Relaxed structures: Zn0.3125Cd0.6875Se/Zn0.125Mg0.875S0.5Se0.5 on InP(001)

Each layer is strained to the substrate's lattice, and an alloy is one quasirandom cell.

Bulk Zn0.125Mg0.875S0.5Se0.5, strained in its (001) plane (14 Mg, 8 S, 8 Se and 2 Zn atoms), relaxed in r2SCAN+rVV10:
32
Lattice="8.3226 0 0 0 8.3226 0 0 0 11.1109" pbc="T T T"
Mg 4.273 4.259 0.689
Mg 8.26 4.164 0.76
Mg 4.168 8.263 0.755
Zn 8.294 8.301 0.821
S 2.031 8.283 2.048
Se 2.124 4.181 2.102
S 6.237 4.182 2.139
S 6.275 8.301 2.078
Mg 6.19 2.063 3.395
Mg 2.134 1.985 3.451
Mg 2.076 6.311 3.52
Mg 6.249 6.258 3.456
S 4.188 2.045 4.817
Se 8.296 2.04 4.85
S 8.302 6.25 4.81
S 4.185 6.28 4.798
Mg 4.178 4.171 6.095
Mg 8.319 4.227 6.19
Mg 4.223 8.314 6.19
Mg 8.225 8.212 6.261
Se 2.11 4.196 7.613
Se 2.089 8.299 7.595
Se 6.223 4.256 7.667
S 6.203 8.249 7.656
Mg 6.245 2.018 8.975
Mg 2.078 2.079 9.035
Zn 6.174 6.333 9.049
Mg 2.14 6.261 9.126
S 4.244 6.283 10.414
Se 8.302 1.998 10.504
Se 4.185 2.077 10.468
Se 8.234 6.316 10.453

A superlattice of the two layers (15 Cd, 21 Mg, 14 S, 34 Se and 12 Zn atoms), relaxed in r2SCAN:
96
Lattice="8.3226 0 0 0 8.3226 0 0 0 34.9295" pbc="T T T"
Zn 4.201 0.022 0.617
Cd 4.199 4.144 0.571
Zn 8.29 4.199 0.669
Zn 8.284 8.29 0.692
Se 2.102 8.317 1.949
Se 2 4.179 2.024
Se 6.223 0.083 2.092
Se 6.326 4.072 2.158
Cd 2.081 2.062 3.59
Zn 6.266 2.059 3.597
Cd 2.085 6.273 3.614
Cd 6.242 6.257 3.665
Se 4.273 2.081 5.078
Se 8.229 2.068 5.094
Se 0.029 6.236 5.257
Se 4.136 6.238 5.263
Cd 0.02 0.047 6.795
Cd 4.142 0.061 6.803
Cd 0.024 4.096 6.807
Cd 4.145 4.096 6.811
Se 6.251 0.008 8.378
Se 6.249 4.157 8.401
Se 2.069 0.113 8.47
Se 2.082 4.031 8.496
Zn 2.061 2.056 9.989
Cd 6.275 2.07 10.009
Cd 2.064 6.245 9.985
Cd 6.28 6.257 9.992
Se 4.057 1.982 11.443
Se 0.117 2.089 11.534
Se 4.18 6.337 11.577
Se 0.001 6.234 11.666
Zn 0.025 0.041 12.952
Zn 4.171 0.041 12.955
Zn 0.018 4.122 12.981
Cd 4.18 4.114 13.008
Se 2.093 0.017 14.302
Se 6.261 0.137 14.326
Se 1.971 4.157 14.445
Se 6.382 4.035 14.485
Zn 6.287 2.028 15.939
Cd 6.293 6.305 15.877
Cd 2.051 2.038 16.005
Cd 2.036 6.3 15.971
Se 4.298 2.06 17.408
Se 8.2 1.989 17.512
Se 4.191 6.259 17.483
Se 8.295 6.324 17.613
Mg 8.243 4.133 18.95
Mg 4.245 4.15 18.903
Mg 4.179 0.009 18.959
Zn 8.291 0.021 19.028
S 2.033 0.017 20.263
S 6.275 -0.001 20.307
Se 2.097 4.142 20.318
S 6.227 4.161 20.349
Mg 2.115 1.998 21.729
Mg 6.196 2.068 21.651
Mg 2.065 6.321 21.702
Mg 6.249 6.253 21.666
S 4.173 6.272 23.014
S 8.302 6.264 23.04
S 4.187 2.047 23.076
Se 8.283 2.053 23.129
Mg 4.17 4.183 24.361
Mg 4.233 8.293 24.437
Mg 8.304 4.256 24.458
Mg 8.238 8.218 24.53
Se 2.102 4.186 25.884
Se 6.209 4.243 25.94
S 6.205 8.24 25.923
Se 2.102 8.299 25.867
Mg 6.235 2 27.268
Mg 2.076 2.071 27.333
Zn 6.163 6.323 27.331
Mg 2.147 6.255 27.393
S 4.236 6.267 28.713
Se 8.237 6.304 28.724
Se 8.295 2.018 28.799
Se 4.178 2.066 28.784
Mg 4.25 4.252 30.129
Mg 8.238 4.183 30.193
Mg 4.171 8.239 30.186
Zn 8.298 8.294 30.2
S 2.01 8.27 31.463
S 6.299 8.287 31.482
Se 2.101 4.218 31.551
S 6.222 4.198 31.589
Mg 2.109 1.989 32.839
Mg 6.209 2.043 32.801
Mg 6.278 6.284 32.919
Mg 2.035 6.34 33.004
S 4.176 1.939 34.163
S 4.191 6.387 34.218
Se 8.304 2.071 34.283
S 8.28 6.257 34.359
